Relaxed structures from a DFT study of the reaction CH3OH* → CH2OH* + H* on Mo(110) precovered with 1.7 PhEt per nm²

They can include metastable forms and reference structures, such as a clean host or a free molecule. Learned potentials proposed many of the starting structures, and made any amorphous part.

A slab (C24H30Mo100), relaxed in rev-vdW-DF2 with the first 50 atoms held:
154
Lattice="13.6343 0 0 -4.5448 12.8545 0 0 0 25" pbc="T T F"
Mo 0 0 6
Mo 2.727 0 6
Mo 5.454 0 6
Mo 8.181 0 6
Mo 10.907 0 6
Mo -0.909 2.571 6
Mo 1.818 2.571 6
Mo 4.545 2.571 6
Mo 7.272 2.571 6
Mo 9.998 2.571 6
Mo -1.818 5.142 6
Mo 0.909 5.142 6
Mo 3.636 5.142 6
Mo 6.363 5.142 6
Mo 9.089 5.142 6
Mo -2.727 7.713 6
Mo 0 7.713 6
Mo 2.727 7.713 6
Mo 5.454 7.713 6
Mo 8.181 7.713 6
Mo -3.636 10.284 6
Mo -0.909 10.284 6
Mo 1.818 10.284 6
Mo 4.545 10.284 6
Mo 7.272 10.284 6
Mo 0.909 1.286 8.226
Mo 3.636 1.286 8.226
Mo 6.363 1.286 8.226
Mo 9.089 1.286 8.226
Mo 11.816 1.286 8.226
Mo 0 3.856 8.226
Mo 2.727 3.856 8.226
Mo 5.454 3.856 8.226
Mo 8.181 3.856 8.226
Mo 10.907 3.856 8.226
Mo -0.909 6.427 8.226
Mo 1.818 6.427 8.226
Mo 4.545 6.427 8.226
Mo 7.272 6.427 8.226
Mo 9.999 6.427 8.226
Mo -1.818 8.998 8.226
Mo 0.909 8.998 8.226
Mo 3.636 8.998 8.226
Mo 6.363 8.998 8.226
Mo 9.089 8.998 8.226
Mo -2.727 11.569 8.226
Mo 0 11.569 8.226
Mo 2.727 11.569 8.226
Mo 5.454 11.569 8.226
Mo 8.181 11.569 8.226
Mo 10.927 0.004 10.45
Mo 4.551 2.569 10.432
Mo 9.994 2.556 10.45
Mo -1.811 5.137 10.444
Mo 0.013 7.719 10.448
Mo 2.729 7.697 10.448
Mo -3.632 10.27 10.438
Mo 4.554 10.282 10.435
Mo -1.816 12.844 10.438
Mo 5.441 0.015 10.453
Mo 1.813 2.574 10.475
Mo 7.276 2.563 10.459
Mo 12.705 2.573 10.452
Mo 3.646 5.137 10.464
Mo 6.371 5.137 10.45
Mo 9.102 5.138 10.461
Mo 0.906 5.158 10.458
Mo -2.708 7.703 10.472
Mo 5.439 7.713 10.462
Mo 8.164 7.727 10.455
Mo -0.92 10.283 10.462
Mo 1.814 10.285 10.478
Mo 7.269 10.297 10.463
Mo -4.534 12.838 10.469
Mo 3.65 12.848 10.462
Mo 0.89 1.308 12.575
Mo 6.383 1.281 12.592
Mo 9.088 1.292 12.58
Mo 11.825 1.272 12.582
Mo 5.467 3.85 12.582
Mo 2.764 3.863 12.576
Mo 8.171 3.851 12.59
Mo 1.836 6.414 12.579
Mo 4.581 6.412 12.594
Mo 7.293 6.387 12.596
Mo 9.942 6.45 12.604
Mo -1.802 8.987 12.588
Mo 0.91 8.976 12.571
Mo 9.113 8.992 12.574
Mo 8.203 11.546 12.586
Mo 2.707 11.59 12.581
Mo 3.647 1.275 12.688
Mo 0.039 3.835 12.748
Mo 10.918 3.857 12.682
Mo -0.916 6.407 12.698
Mo 3.665 8.988 12.681
Mo 6.404 8.973 12.741
Mo -2.7 11.569 12.69
Mo 5.467 11.554 12.683
Mo 0.031 11.543 12.757
C 2.1 0.608 14.589
C 11.11 5.592 14.582
C 3.834 10.719 14.577
C 4.538 0.372 14.838
H 1.215 1.238 14.838
C -0.079 5.404 14.834
H 10.214 6.21 14.841
C 4.863 8.495 14.847
H 2.947 11.347 14.833
C 3.394 1.249 14.867
C 12.122 3.359 14.876
C -0.188 3.954 14.932
C 10.945 4.168 14.871
C -1.243 6.263 14.866
C 6.183 9.098 14.935
C 3.656 9.284 14.858
C 6.283 10.545 14.891
C -1.469 11.209 14.923
C 5.115 11.369 14.868
C -0.138 11.779 14.948
C -2.633 12.036 14.871
H 5.498 0.799 15.165
H 12.033 2.316 15.206
H 2.769 3.291 15.182
H 0.866 5.835 15.195
H 4.782 7.452 15.184
H 1.531 9.225 15.181
H 7.224 10.988 15.236
H 10.018 3.798 15.313
H -1.577 10.187 15.291
H -3.557 11.695 15.344
H 5.133 12.355 15.336
H 0.605 3.409 15.448
H 6.99 8.528 15.399
H 4.467 2.975 15.543
H -2.096 8.126 15.462
H 0.652 11.224 15.459
C 3.455 2.545 15.643
H 2.38 7.716 15.553
H -0.329 8.057 15.619
C 2.455 8.815 15.646
C -1.254 7.476 15.77
C 3.096 2.367 17.124
C 2.504 9.22 17.126
H 2.077 1.966 17.242
H 2.554 10.314 17.236
C -1.407 7.105 17.251
H 11.299 6.539 17.423
H 3.789 1.663 17.61
H -0.565 6.479 17.587
H 3.391 8.792 17.616
H 3.149 3.327 17.66
H 1.61 8.864 17.661
H -1.435 8.006 17.883
